Relaxed crystal structures

Ba4AgGa5Se12 (P-4), relaxed in r2SCAN+rVV10:
{"group": "P-4", "cell": {"a": 13.665, "c": 6.56}, "sites": [["Ag", "2g", 0, 0.5, 0.2032], ["Ba", "4h", 0.0242, 0.2872, 0.4651], ["Ba", "4h", 0.2129, 0.4746, 0.9516], ["Ga", "1a", 0, 0, 0], ["Ga", "1d", 0.5, 0.5, 0.5], ["Ga", "4h", 0.1395, 0.7574, 0.9484], ["Ga", "4h", 0.2574, 0.6382, 0.4458], ["Se", "4h", 0.0014, 0.6502, 0.9573], ["Se", "4h", 0.0838, 0.8966, 0.7592], ["Se", "4h", 0.1436, 0.5065, 0.4702], ["Se", "4h", 0.1949, 0.7866, 0.2904], ["Se", "4h", 0.2878, 0.6943, 0.7892], ["Se", "4h", 0.3966, 0.5823, 0.258]]}

AgGa7Se8 (P-3m1), relaxed in r2SCAN+rVV10:
{"group": "P-3m1", "cell": {"a": 7.672, "c": 15.556}, "sites": [["Ag", "2d", "2/3", "1/3", 0.325], ["Ga", "2d", "2/3", "1/3", 0.1641], ["Ga", "6i", 0.1685, 0.8315, 0.1778], ["Ga", "6i", 0.1636, 0.8364, 0.3338], ["Se", "6i", 0.8354, 0.1646, 0.1027], ["Se", "6i", 0.837, 0.163, 0.399], ["Se", "2d", "1/3", "2/3", 0.1027], ["Se", "2d", "1/3", "2/3", 0.3992]]}

Ba31Se32 (Amm2), relaxed in r2SCAN+rVV10:
{"group": "Amm2", "cell": {"a": 13.223, "b": 18.461, "c": 18.851}, "sites": [["Ba", "2a", 0, 0, 0], ["Ba", "2a", 0, 0, 0.2469], ["Ba", "2a", 0, 0, 0.4944], ["Ba", "2a", 0, 0, 0.7432], ["Ba", "2b", 0.5, 0, 0.2451], ["Ba", "2b", 0.5, 0, 0.4908], ["Ba", "2b", 0.5, 0, 0.7279], ["Ba", "4d", 0, 0.2468, 0.9957], ["Ba", "4d", 0, 0.2487, 0.7467], ["Ba", "4e", 0.5, 0.2409, 0.0004], ["Ba", "4e", 0.5, 0.2488, 0.7448], ["Ba", "8f", 0.2478, 0.1171, 0.8734], ["Ba", "8f", 0.2483, 0.1269, 0.6184], ["Ba", "8f", 0.2502, 0.1274, 0.3708], ["Ba", "8f", 0.2534, 0.1223, 0.1213], ["Se", "4c", 0.2394, 0, 0.9995], ["Se", "4c", 0.2503, 0, 0.249], ["Se", "4c", 0.2504, 0, 0.7408], ["Se", "4c", 0.2508, 0, 0.4949], ["Se", "4d", 0, 0.1224, 0.87], ["Se", "4d", 0, 0.126, 0.6187], ["Se", "4d", 0, 0.127, 0.1244], ["Se", "4d", 0, 0.1266, 0.3718], ["Se", "4e", 0.5, 0.0659, 0.8863], ["Se", "4e", 0.5, 0.1291, 0.6151], ["Se", "4e", 0.5, 0.1316, 0.1317], ["Se", "4e", 0.5, 0.1322, 0.3733], ["Se", "8f", 0.2523, 0.2453, 0.7486], ["Se", "8f", 0.2523, 0.2461, 0.9942]]}

Ba3GaSe5 (C2/m), relaxed in r2SCAN+rVV10:
{"group": "C2/m", "cell": {"a": 12.016, "b": 12.662, "c": 9.474, "beta": 129.38}, "sites": [["Ba", "4g", 0, 0.2667, 0], ["Ba", "4h", 0, 0.3264, 0.5], ["Ba", "4i", 0.1654, 0, 0.512], ["Ga", "4i", 0.2361, 0, 0.9829], ["Se", "4i", 0.1245, 0, 0.132], ["Se", "4i", 0.4869, 0, 0.2252], ["Se", "8j", 0.1506, 0.1493, 0.7975], ["Se", "4f", 0.25, 0.25, 0.5]]}

Ba3GaSe5 (P-1), relaxed in r2SCAN+rVV10:
{"group": "P-1", "cell": {"a": 8.433, "b": 9.01, "c": 18.467, "alpha": 65.93, "beta": 63.84, "gamma": 65.63}, "sites": [["Se", "1a", 0, 0, 0], ["Se", "1b", 0, 0, 0.5], ["Ba", "2i", 0.7848, 0.1565, 0.1587], ["Ba", "2i", 0.88, 0.6236, 0.1429], ["Ba", "2i", 0.1015, 0.364, 0.3646], ["Ba", "2i", 0.22, 0.8181, 0.3446], ["Ba", "2i", 0.3493, 0.8422, 0.0601], ["Ba", "2i", 0.6455, 0.1593, 0.4418], ["Ga", "2i", 0.2722, 0.2062, 0.1539], ["Ga", "2i", 0.7196, 0.7705, 0.3519], ["Se", "2i", 0.8105, 0.6896, 0.4714], ["Se", "2i", 0.9908, 0.2113, 0.2651], ["Se", "2i", 0.0077, 0.7727, 0.2381], ["Se", "2i", 0.1917, 0.3151, 0.0311], ["Se", "2i", 0.3942, 0.4428, 0.1248], ["Se", "2i", 0.4822, 0.4916, 0.2215], ["Se", "2i", 0.4853, 0.0341, 0.3495], ["Se", "2i", 0.5164, 0.9564, 0.1516], ["Se", "2i", 0.6227, 0.5551, 0.3531]]}

Ba2Ag4Se5 (C2/m), relaxed in r2SCAN+rVV10:
{"group": "C2/m", "cell": {"a": 16.124, "b": 4.528, "c": 9.241, "beta": 124.27}, "sites": [["Ba", "4i", 0.6858, 0, 0.1897], ["Ag", "4i", 0.5746, 0, 0.6916], ["Ag", "4i", 0.9395, 0, 0.5834], ["Se", "2a", 0, 0, 0], ["Se", "4i", 0.1234, 0, 0.8861], ["Se", "4i", 0.3385, 0, 0.4801]]}

Ga18Se17 (C2/m), relaxed in r2SCAN+rVV10:
{"group": "C2/m", "cell": {"a": 19.276, "b": 11.132, "c": 16.129, "beta": 90.23}, "sites": [["Se", "4i", 0.111, 0, 0.1039], ["Se", "4i", 0.4445, 0, 0.1014], ["Se", "4i", 0.778, 0, 0.0926], ["Se", "8j", 0.2782, 0.1672, 0.105], ["Se", "8j", 0.6114, 0.1668, 0.1053], ["Se", "8j", 0.9447, 0.1667, 0.1052], ["Ga", "4i", 0.8853, 0, 0.174], ["Ga", "4i", 0.2223, 0, 0.1767], ["Ga", "4i", 0.5546, 0, 0.177], ["Ga", "8j", 0.0562, 0.1661, 0.178], ["Ga", "8j", 0.39, 0.1648, 0.1772], ["Ga", "8j", 0.7247, 0.1605, 0.1739], ["Ga", "4i", 0.8727, 0, 0.326], ["Ga", "4i", 0.2226, 0, 0.327], ["Ga", "4i", 0.5557, 0, 0.3274], ["Ga", "8j", 0.0569, 0.1658, 0.3286], ["Ga", "8j", 0.3902, 0.1655, 0.3277], ["Ga", "8j", 0.7315, 0.1417, 0.3259], ["Se", "4i", 0.1129, 0, 0.4023], ["Se", "4i", 0.4456, 0, 0.4022], ["Se", "8j", 0.2782, 0.1748, 0.3969], ["Se", "8j", 0.617, 0.1628, 0.3971], ["Se", "8j", 0.9414, 0.1616, 0.3973]]}

Ba19Se21 (P-1), relaxed in r2SCAN+rVV10:
{"group": "P-1", "cell": {"a": 14.837, "b": 14.731, "c": 13.201, "alpha": 89.92, "beta": 90.52, "gamma": 90.55}, "sites": [["Se", "2i", 0.0169, 0.0784, 0.1982], ["Se", "2i", 0.9165, 0.9606, 0.1301], ["Se", "2i", -0.0021, 0.2537, 0.1224], ["Se", "2i", 0.1006, 0.5482, 0.1242], ["Se", "2i", 0.207, 0.8391, 0.1208], ["Se", "2i", 0.308, 0.1538, 0.122], ["Se", "2i", 0.4022, 0.4483, 0.1243], ["Se", "2i", 0.5027, 0.7518, 0.1264], ["Se", "2i", 0.6017, 0.0494, 0.1268], ["Se", "2i", 0.7015, 0.3536, 0.1274], ["Se", "2i", 0.8033, 0.6555, 0.1265], ["Ba", "2i", 0.2027, 0.3446, 0.1239], ["Ba", "2i", 0.303, 0.6465, 0.1236], ["Ba", "2i", 0.3957, 0.9518, 0.1235], ["Ba", "2i", 0.5026, 0.2498, 0.1241], ["Ba", "2i", 0.6006, 0.5522, 0.1256], ["Ba", "2i", 0.699, 0.852, 0.1223], ["Ba", "2i", 0.7972, 0.1532, 0.1249], ["Ba", "2i", 0.8986, 0.4555, 0.1251], ["Ba", "2i", 0.008, 0.7537, 0.1256], ["Se", "2i", 0.0999, 0.0457, 0.3727], ["Se", "2i", 0.1976, 0.3479, 0.3739], ["Se", "2i", 0.3011, 0.6475, 0.3743], ["Se", "2i", 0.3998, 0.9503, 0.3743], ["Se", "2i", 0.4999, 0.2498, 0.3755], ["Se", "2i", 0.6001, 0.5511, 0.3757], ["Se", "2i", 0.7016, 0.8511, 0.3775], ["Se", "2i", 0.7967, 0.151, 0.3809], ["Se", "2i", 0.8999, 0.4506, 0.3757], ["Se", "2i", -0.0001, 0.7529, 0.3753], ["Ba", "2i", 0.896, 0.9526, 0.3778], ["Ba", "2i", -0.0052, 0.2502, 0.3759], ["Ba", "2i", 0.1004, 0.5493, 0.3737], ["Ba", "2i", 0.2033, 0.8465, 0.3662], ["Ba", "2i", 0.3015, 0.1501, 0.3668], ["Ba", "2i", 0.4002, 0.4487, 0.3742], ["Ba", "2i", 0.5006, 0.7508, 0.3749], ["Ba", "2i", 0.5991, 0.05, 0.3762], ["Ba", "2i", 0.6988, 0.3511, 0.3766], ["Ba", "2i", 0.8004, 0.6516, 0.3764]]}

Ba19Se21 (P-1), relaxed in r2SCAN+rVV10:
{"group": "P-1", "cell": {"a": 16.151, "b": 16.172, "c": 13.21, "alpha": 65.68, "beta": 66.67, "gamma": 80.86}, "sites": [["Se", "2i", 0.087, 0.2206, 0.1507], ["Se", "2i", 0.0032, 0.2476, 0.0097], ["Se", "2i", 0.0003, 0.2469, 0.5153], ["Ba", "2i", 0.0006, 0.2506, 0.7507], ["Ba", "2i", 0.1058, 0.0461, 0.0448], ["Ba", "2i", 0.2081, 0.3461, 0.8431], ["Ba", "2i", 0.2929, 0.6521, 0.6516], ["Ba", "2i", 0.402, 0.9505, 0.4467], ["Ba", "2i", 0.5029, 0.2504, 0.7464], ["Ba", "2i", 0.6006, 0.55, 0.5504], ["Ba", "2i", 0.6986, 0.8506, 0.3543], ["Ba", "2i", 0.8022, 0.1543, 0.6449], ["Ba", "2i", 0.9029, 0.4466, 0.4463], ["Se", "2i", 0.0978, 0.0537, 0.2976], ["Se", "2i", 0.1986, 0.3474, 0.1006], ["Se", "2i", 0.2974, 0.6478, 0.9015], ["Se", "2i", 0.3989, 0.9484, 0.7002], ["Se", "2i", 0.5, 0.2523, -0.0019], ["Se", "2i", 0.6018, 0.5507, 0.8012], ["Se", "2i", 0.6989, 0.8483, 0.6061], ["Se", "2i", 0.8004, 0.1515, 0.9041], ["Se", "2i", 0.9005, 0.4499, 0.7038], ["Se", "2i", 0.9015, 0.9515, 0.1984], ["Se", "2i", 0.1065, 0.5354, 0.8035], ["Se", "2i", 0.2075, 0.8574, 0.5885], ["Se", "2i", 0.3055, 0.146, 0.8943], ["Se", "2i", 0.4021, 0.4507, 0.6984], ["Se", "2i", 0.4999, 0.7487, 0.5016], ["Se", "2i", 0.6008, 0.0503, 0.8023], ["Se", "2i", 0.7013, 0.35, 0.601], ["Se", "2i", 0.7996, 0.6507, 0.4012], ["Ba", "2i", 0.8973, 0.9487, 0.4508], ["Ba", "2i", 0.0948, 0.5467, 0.0471], ["Ba", "2i", 0.2013, 0.8499, 0.8394], ["Ba", "2i", 0.305, 0.1481, 0.1432], ["Ba", "2i", 0.4033, 0.4521, 0.9452], ["Ba", "2i", 0.499, 0.7489, 0.7507], ["Ba", "2i", 0.5993, 0.0528, 0.0507], ["Ba", "2i", 0.7025, 0.3512, 0.85], ["Ba", "2i", 0.8058, 0.6521, 0.6453]]}

Ba19Se21 (P-1), relaxed in r2SCAN+rVV10:
{"group": "P-1", "cell": {"a": 12.371, "b": 12.627, "c": 12.493, "alpha": 108.86, "beta": 112.02, "gamma": 111.02}, "sites": [["Ba", "1a", 0, 0, 0], ["Ba", "2i", 0.0205, 0.3258, 0.5428], ["Ba", "2i", 0.0999, 0.7319, 0.1649], ["Ba", "2i", 0.1605, 0.1095, 0.7376], ["Ba", "2i", 0.1986, 0.4441, 0.283], ["Ba", "2i", 0.2735, 0.8755, 0.9338], ["Ba", "2i", 0.3228, 0.2196, 0.4783], ["Ba", "2i", 0.3661, 0.5758, 0.0442], ["Ba", "2i", 0.4391, 0.9786, 0.6388], ["Ba", "2i", 0.493, 0.3225, 0.2222], ["Se", "1h", 0.5, 0.5, 0.5], ["Se", "2i", 0.5534, 0.8708, 0.0833], ["Se", "2i", 0.616, 0.2518, 0.6626], ["Se", "2i", 0.6634, 0.609, 0.2424], ["Se", "2i", 0.7113, 0.9682, 0.7999], ["Se", "2i", 0.7336, 0.324, 0.4577], ["Se", "2i", 0.8082, 0.3673, 0.3172], ["Se", "2i", 0.8088, 0.7164, 0.9817], ["Se", "2i", 0.8597, 0.0641, 0.5474], ["Se", "2i", 0.9148, 0.4328, 0.115], ["Se", "2i", 0.9781, 0.8289, 0.7223]]}

Ba19Se21 (C2/m), relaxed in r2SCAN+rVV10:
{"group": "C2/m", "cell": {"a": 131.234, "b": 4.662, "c": 4.673, "beta": 92.07}, "sites": [["Ba", "2a", 0, 0, 0], ["Se", "2d", 0, 0.5, 0.5], ["Se", "4i", 0.0252, 0, 0.0256], ["Ba", "4i", 0.5252, 0, 0.5256], ["Ba", "4i", 0.0504, 0, 0.0512], ["Se", "4i", 0.5504, 0, 0.5512], ["Se", "4i", 0.0756, 0, 0.0768], ["Ba", "4i", 0.5756, 0, 0.5768], ["Ba", "4i", 0.1008, 0, 0.1023], ["Se", "4i", 0.6008, 0, 0.6023], ["Se", "4i", 0.126, 0, 0.1278], ["Ba", "4i", 0.626, 0, 0.6279], ["Ba", "4i", 0.1512, 0, 0.1533], ["Se", "4i", 0.6513, 0, 0.6534], ["Se", "4i", 0.1762, 0, 0.1788], ["Ba", "4i", 0.6766, 0, 0.6788], ["Ba", "4i", 0.2011, 0, 0.2039], ["Se", "4i", 0.702, 0, 0.7013], ["Se", "4i", 0.2248, 0, 0.1729], ["Ba", "4i", 0.7294, 0, 0.6941], ["Se", "4i", 0.2419, 0, 0.3712]]}
